Relaxed structures: bilayer VGeTe3

The layers stand free in vacuum.

The bilayer (4 Ge, 12 Te and 4 V atoms), relaxed in r2SCAN+rVV10:
20
Lattice="6.9289 0 0 -3.4644 6.0006 0 0 0 25.92" pbc="T T F"
Te 4.724 0.193 7.806
Te 1.269 1.813 7.806
Te 4.4 3.995 7.806
Ge 0 4 8.345
V 0 0 9.532
V 3.464 2 9.555
Ge 0 4 10.733
Te 2.195 0.183 11.266
Te 5.673 1.809 11.266
Te 2.525 4.008 11.266
Te 1.256 2.191 14.654
Te -2.195 3.817 14.654
Te 0.939 5.993 14.654
Ge 0 0 15.187
V 3.464 2 16.365
V 0 4 16.388
Ge 0 0 17.575
Te 2.529 0.006 18.114
Te 5.66 2.188 18.114
Te 2.205 3.808 18.114

One layer alone (2 Ge, 6 Te and 2 V atoms), relaxed in r2SCAN+rVV10:
10
Lattice="6.9289 0 0 -3.4644 6.0006 0 0 0 25.92" pbc="T T F"
Te 4.402 -0.001 14.649
Te 1.263 2.189 14.649
Te -2.201 3.813 14.649
Ge 0 0 15.189
V 3.464 2 16.38
V 0 4 16.384
Ge 0 0 17.575
Te 2.527 0.001 18.114
Te -1.264 2.189 18.114
Te 2.201 3.811 18.114
